Relaxed structures: Fm-3m TmN(100) on Pbca ZnAs(100)

5 cells of TmN(100) on 1 of ZnAs(100), with [031] along [010]; the film is strained by −0.3% and −4.5% in the plane and +1.0% along its normal. The learned potential PET-MAD placed the film on the substrate, for up to three pairs of terminations. DFT then relaxed up to 6 Å on each side of the interface, with the rest of the substrate held and the rest of the film rigid, and the same atoms of each slab alone.

The interface (32 As, 50 N, 50 Tm and 32 Zn atoms), relaxed in r2SCAN+rVV10:
164
Lattice="7.2148 0 0 0 7.5307 0 0 0 60.48" pbc="T T F"
As 6.649 0.799 7.005
As 4.177 4.56 7
Zn 0.923 2.309 8.104
Zn 2.693 6.079 8.096
Zn 4.716 1.163 8.415
Zn 6.116 4.926 8.405
As 3.153 3.084 8.676
As 0.464 6.848 8.677
As 6.699 3.058 10.061
As 4.129 6.817 10.059
Zn 0.83 0.99 10.687
Zn 2.783 4.752 10.684
Zn 4.444 2.757 11.017
Zn 6.385 6.522 11.014
As 3.075 0.784 11.651
As 0.539 4.55 11.65
As 6.681 0.765 12.89
As 4.141 4.53 12.89
Zn 0.836 2.761 13.447
Zn 2.771 6.526 13.447
Zn 4.444 1.005 13.887
Zn 6.379 4.77 13.887
As 3.074 3.001 14.444
As 0.534 6.766 14.444
As 6.681 3.001 15.72
As 4.141 6.766 15.72
Zn 0.836 1.005 16.277
Zn 2.771 4.77 16.277
Zn 4.444 2.761 16.718
Zn 6.379 6.526 16.718
As 3.074 0.765 17.274
As 0.534 4.53 17.274
As 6.681 0.765 18.551
As 4.141 4.53 18.551
Zn 0.836 2.761 19.108
Zn 2.771 6.526 19.108
Zn 4.444 1.005 19.548
Zn 6.379 4.77 19.548
As 3.074 3.001 20.105
As 0.534 6.766 20.105
As 6.681 3.001 21.381
As 4.141 6.766 21.381
Zn 0.836 1.005 21.938
Zn 2.771 4.77 21.938
Zn 4.444 2.761 22.379
Zn 6.379 6.526 22.379
As 3.074 0.765 22.936
As 0.534 4.53 22.936
As 6.678 0.748 24.193
As 4.11 4.565 24.18
Zn 0.706 2.787 24.815
Zn 2.803 6.552 24.838
Zn 6.359 4.793 25.139
Zn 4.453 1.018 25.208
As 3 3.099 25.753
As 0.568 6.848 25.825
As 6.738 3.227 27.117
As 4.172 6.803 27.164
Zn 1.05 1.284 27.384
Zn 4.566 2.421 27.618
Zn 2.616 4.911 27.575
Zn 6.418 5.861 27.78
As 3.074 0.884 28.69
As 0.84 4.827 29.361
Tm 1.796 7.476 31.228
N 6.809 0.662 31.337
Tm 4.632 1.408 31.256
Tm 0.291 2.837 31.28
Tm 3.248 4.396 31.321
N 1.078 5.256 31.284
Tm 6.038 5.954 31.293
N 2.471 2.197 31.414
N 5.363 3.661 31.372
N 3.938 6.652 31.413
N 3.196 4.425 33.648
N 6.107 5.929 33.637
Tm 6.813 0.65 33.665
N 4.649 1.409 33.667
Tm 2.483 2.158 33.675
N 0.317 2.93 33.653
Tm 5.376 3.66 33.675
Tm 1.04 5.178 33.669
Tm 3.917 6.693 33.676
N 1.759 7.431 33.657
N 6.813 0.658 36.077
Tm 4.648 1.411 36.077
N 2.484 2.164 36.077
Tm 0.319 2.917 36.077
N 5.37 3.671 36.077
Tm 3.205 4.423 36.077
N 1.041 5.177 36.077
Tm 6.091 5.93 36.077
N 3.927 6.683 36.077
Tm 1.762 7.436 36.077
Tm 6.813 0.658 38.49
N 4.648 1.411 38.49
Tm 2.484 2.164 38.49
N 0.319 2.917 38.49
Tm 5.37 3.671 38.49
N 3.205 4.423 38.49
Tm 1.041 5.177 38.49
N 6.091 5.93 38.49
Tm 3.927 6.683 38.49
N 1.762 7.436 38.49
N 6.813 0.658 40.902
Tm 4.648 1.411 40.902
N 2.484 2.164 40.902
Tm 0.319 2.917 40.902
N 5.37 3.671 40.902
Tm 3.205 4.423 40.902
N 1.041 5.177 40.902
Tm 6.091 5.93 40.902
N 3.927 6.683 40.902
Tm 1.762 7.436 40.902
Tm 6.813 0.658 43.315
N 4.648 1.411 43.315
Tm 2.484 2.164 43.315
N 0.319 2.917 43.315
Tm 5.37 3.671 43.315
N 3.205 4.423 43.315
Tm 1.041 5.177 43.315
N 6.091 5.93 43.315
Tm 3.927 6.683 43.315
N 1.762 7.436 43.315
N 6.813 0.658 45.727
Tm 4.648 1.411 45.727
N 2.484 2.164 45.727
Tm 0.319 2.917 45.727
N 5.37 3.671 45.727
Tm 3.205 4.423 45.727
N 1.041 5.177 45.727
Tm 6.091 5.93 45.727
N 3.927 6.683 45.727
Tm 1.762 7.436 45.727
Tm 6.813 0.658 48.14
N 4.648 1.411 48.14
Tm 2.484 2.164 48.14
N 0.319 2.917 48.14
Tm 5.37 3.671 48.14
N 3.205 4.423 48.14
Tm 1.041 5.177 48.14
N 6.091 5.93 48.14
Tm 3.927 6.683 48.14
N 1.762 7.436 48.14
N 6.813 0.658 50.668
Tm 4.648 1.41 50.653
N 2.484 2.164 50.668
Tm 0.319 2.916 50.653
N 5.37 3.67 50.668
Tm 3.205 4.422 50.653
N 1.041 5.176 50.668
Tm 6.091 5.928 50.653
N 3.927 6.683 50.668
Tm 1.762 7.434 50.653
N 4.648 1.407 53.042
N 0.319 2.914 53.042
N 3.205 4.42 53.042
N 6.091 5.926 53.042
N 1.762 7.432 53.042
Tm 6.813 0.654 53.115
Tm 2.484 2.161 53.115
Tm 5.37 3.667 53.115
Tm 1.041 5.173 53.115
Tm 3.927 6.679 53.115

The strained slab of Fm-3m TmN(100) alone (50 N and 50 Tm atoms), relaxed in r2SCAN+rVV10:
100
Lattice="7.2148 0 0 0 7.5307 0 0 0 35.84" pbc="T T F"
Tm 4.68 1.495 7.113
Tm 0.351 3.001 7.113
Tm 3.237 4.507 7.113
Tm 6.123 6.013 7.113
Tm 1.794 7.519 7.113
N 6.845 0.742 7.155
N 2.516 2.248 7.155
N 5.402 3.755 7.155
N 1.073 5.261 7.155
N 3.959 6.767 7.155
Tm 6.845 0.742 9.472
N 4.68 1.495 9.457
Tm 2.516 2.248 9.472
N 0.352 3.001 9.457
Tm 5.402 3.754 9.472
N 3.237 4.508 9.457
Tm 1.073 5.26 9.472
N 6.123 6.014 9.457
Tm 3.959 6.766 9.472
N 1.794 7.52 9.457
N 6.845 0.742 11.887
Tm 4.68 1.495 11.887
N 2.516 2.248 11.887
Tm 0.351 3.001 11.887
N 5.402 3.754 11.887
Tm 3.237 4.507 11.887
N 1.073 5.261 11.887
Tm 6.123 6.014 11.887
N 3.959 6.767 11.887
Tm 1.794 7.52 11.887
Tm 6.845 0.742 14.3
N 4.68 1.495 14.3
Tm 2.516 2.248 14.3
N 0.351 3.001 14.3
Tm 5.402 3.754 14.3
N 3.237 4.507 14.3
Tm 1.073 5.261 14.3
N 6.123 6.014 14.3
Tm 3.959 6.767 14.3
N 1.794 7.52 14.3
N 6.845 0.742 16.712
Tm 4.68 1.495 16.712
N 2.516 2.248 16.712
Tm 0.351 3.001 16.712
N 5.402 3.754 16.712
Tm 3.237 4.507 16.712
N 1.073 5.261 16.712
Tm 6.123 6.014 16.712
N 3.959 6.767 16.712
Tm 1.794 7.52 16.712
Tm 6.845 0.742 19.125
N 4.68 1.495 19.125
Tm 2.516 2.248 19.125
N 0.351 3.001 19.125
Tm 5.402 3.754 19.125
N 3.237 4.507 19.125
Tm 1.073 5.261 19.125
N 6.123 6.014 19.125
Tm 3.959 6.767 19.125
N 1.794 7.52 19.125
N 6.845 0.742 21.537
Tm 4.68 1.495 21.537
N 2.516 2.248 21.537
Tm 0.351 3.001 21.537
N 5.402 3.754 21.537
Tm 3.237 4.507 21.537
N 1.073 5.261 21.537
Tm 6.123 6.014 21.537
N 3.959 6.767 21.537
Tm 1.794 7.52 21.537
Tm 6.845 0.742 23.95
N 4.68 1.495 23.95
Tm 2.516 2.248 23.95
N 0.351 3.001 23.95
Tm 5.402 3.754 23.95
N 3.237 4.507 23.95
Tm 1.073 5.261 23.95
N 6.123 6.014 23.95
Tm 3.959 6.767 23.95
N 1.794 7.52 23.95
N 6.845 0.742 26.478
Tm 4.68 1.494 26.463
N 2.516 2.248 26.478
Tm 0.351 3 26.463
N 5.402 3.754 26.478
Tm 3.237 4.506 26.463
N 1.073 5.26 26.478
Tm 6.123 6.012 26.463
N 3.959 6.766 26.478
Tm 1.794 7.518 26.463
Tm 6.845 0.738 28.925
N 4.68 1.491 28.852
Tm 2.516 2.244 28.925
N 0.351 2.998 28.852
Tm 5.402 3.751 28.925
N 3.237 4.504 28.852
Tm 1.073 5.257 28.925
N 6.123 6.01 28.852
Tm 3.959 6.763 28.925
N 1.794 7.516 28.852
